Relaxed structures from a DFT study of the aqueous cleavage of the Ge-Si bond of Ge(OSiH3)3-SiH3 (a cluster model of SiGe under its native oxide) by F⁻; 3 further explicit waters

They can include metastable forms and fragments. Learned potentials proposed many of the starting structures.

The reactants' complex (1 F, 1 Ge, 18 H, 6 O and 4 Si atoms, charge -1, singlet), relaxed in B3LYP-D4 in a continuum of water:
30
pbc="F F F"
Si 2.357 -0.177 -1.322
O 0.712 -0.337 -1.299
Ge -0.452 -0.673 0.026
O 0.601 -0.72 1.493
Si 1.153 -1.981 2.41
O -0.826 -2.416 -0.229
Si -0.312 -3.54 -1.321
Si -2.439 0.624 0.269
F -0.466 2.464 -0.079
O -1.981 4.522 0.41
O -0.208 2.117 -2.652
O 1.106 2.059 1.973
H 2.769 -0.187 -2.745
H 2.775 1.099 -0.693
H 3.008 -1.303 -0.608
H 1.863 -2.978 1.573
H 0.031 -2.651 3.112
H 2.09 -1.408 3.405
H -0.801 -3.215 -2.684
H 1.17 -3.617 -1.353
H -0.863 -4.849 -0.899
H -2.757 1.351 -0.972
H -2.365 1.438 1.496
H -3.466 -0.435 0.471
H -1.409 3.725 0.236
H -2.578 4.245 1.12
H -0.304 2.314 -1.682
H -0.007 1.167 -2.643
H 0.529 2.277 1.195
H 1.068 1.084 1.991

The products' complex (1 F, 1 Ge, 18 H, 6 O and 4 Si atoms, charge -1, singlet), relaxed in B3LYP-D4 in a continuum of water:
30
pbc="F F F"
Si -2.743 -1.013 -2.025
O -1.784 -0.042 -1.088
Ge -0.487 -0.523 0.078
O 0.051 1.25 0.325
Si 1.163 2.093 -0.539
O 1.112 -0.934 -0.638
Si 1.668 -2.312 -1.348
Si 3.036 -0.977 2.218
F -1.014 -2.312 -0.15
O -1.617 2.794 1.826
O -2.907 2.521 -0.703
O -0.878 -0.727 1.82
H -3.534 -0.087 -2.874
H -1.945 -1.899 -2.905
H -3.684 -1.826 -1.217
H 0.947 3.533 -0.243
H 2.558 1.752 -0.164
H 1.004 1.886 -2.002
H 3.035 -2.004 -1.838
H 0.832 -2.715 -2.506
H 1.756 -3.443 -0.394
H 3.856 -0.982 0.984
H 3.936 -1.088 3.395
H 2.11 -2.133 2.209
H -0.974 2.203 1.361
H -2.046 2.225 2.483
H -2.588 2.742 0.196
H -2.488 1.651 -0.875
H -0.645 0.083 2.3
H 2.269 0.285 2.313

An intermediate (1 F, 1 Ge, 18 H, 6 O and 4 Si atoms, charge -1, singlet), relaxed in B3LYP-D4 in a continuum of water:
30
pbc="F F F"
Si -0.815 -0.696 -3.053
O -0.991 -0.806 -1.42
Ge 0.054 -0.224 -0.064
O -0.39 1.478 0.4
Si -0.066 2.892 -0.392
O -1.12 -0.972 1.217
Si -2.727 -1.267 1.058
Si 2.1 -1.245 0.599
F 1.19 0.647 -1.514
O -0.266 -0.933 3.797
O -0.433 1.831 3.209
O 3.263 -0.007 -3.043
H -1.952 -1.458 -3.634
H 0.445 -1.318 -3.532
H -0.896 0.698 -3.552
H -0.79 3.94 0.375
H 1.375 3.241 -0.388
H -0.583 2.897 -1.78
H -3 -2.496 0.268
H -3.283 -1.469 2.422
H -3.447 -0.132 0.425
H 3.096 -0.175 0.844
H 1.921 -2.06 1.825
H 2.548 -2.11 -0.518
H -0.537 -1.032 2.849
H 0.632 -1.293 3.839
H -0.329 0.916 3.545
H -0.456 1.711 2.236
H 2.488 0.224 -2.477
H 2.97 -0.783 -3.542

An intermediate (1 F, 1 Ge, 18 H, 6 O and 4 Si atoms, charge -1, singlet), relaxed in B3LYP-D4 in a continuum of water:
30
pbc="F F F"
Si 1.551 -3.315 -1.443
O 0.291 -2.439 -0.826
Ge 0.269 -0.825 -0.069
O 0.08 0.599 -1.121
Si 1.214 1.591 -1.803
O 0.286 -0.6 1.695
Si 1.536 -0.267 2.726
Si -0.76 3.362 1.537
F 2.127 -0.72 -0.151
O -2.771 -1.445 -2.301
O -2.911 0.893 1.248
O -1.671 -1.019 0.061
H 2.256 -2.578 -2.519
H 2.521 -3.699 -0.39
H 0.949 -4.544 -2.015
H 0.463 2.65 -2.517
H 2.045 0.85 -2.785
H 2.096 2.212 -0.789
H 0.915 0.021 4.042
H 2.328 0.906 2.294
H 2.435 -1.44 2.865
H -0.149 3.878 0.236
H 0.557 3.085 2.257
H -1.024 4.732 2.166
H -2.248 -2.125 -2.758
H -2.109 -1.16 -0.831
H -2.7 -0.661 -2.869
H -3.15 0.627 2.151
H -2.272 1.681 1.372
H -2.155 -0.251 0.538

A reactant or product on its own (1 F, 1 Ge, 9 H, 3 O and 3 Si atoms, singlet), relaxed in B3LYP-D4 in a continuum of water:
17
pbc="F F F"
F 0.257 0.868 -2.653
Ge 0.102 0.315 -1.003
O 0 -1.422 -1.061
Si 0.83 -2.744 -0.487
O -1.353 1.035 -0.37
Si -2.819 0.54 0.243
O 1.52 0.854 -0.147
Si 1.91 1.947 1.047
H -0.033 -3.918 -0.739
H 2.115 -2.882 -1.21
H 1.085 -2.588 0.964
H -3.647 -0.038 -0.842
H -3.465 1.748 0.799
H -2.604 -0.473 1.303
H 1.023 1.752 2.217
H 3.318 1.678 1.41
H 1.762 3.327 0.529
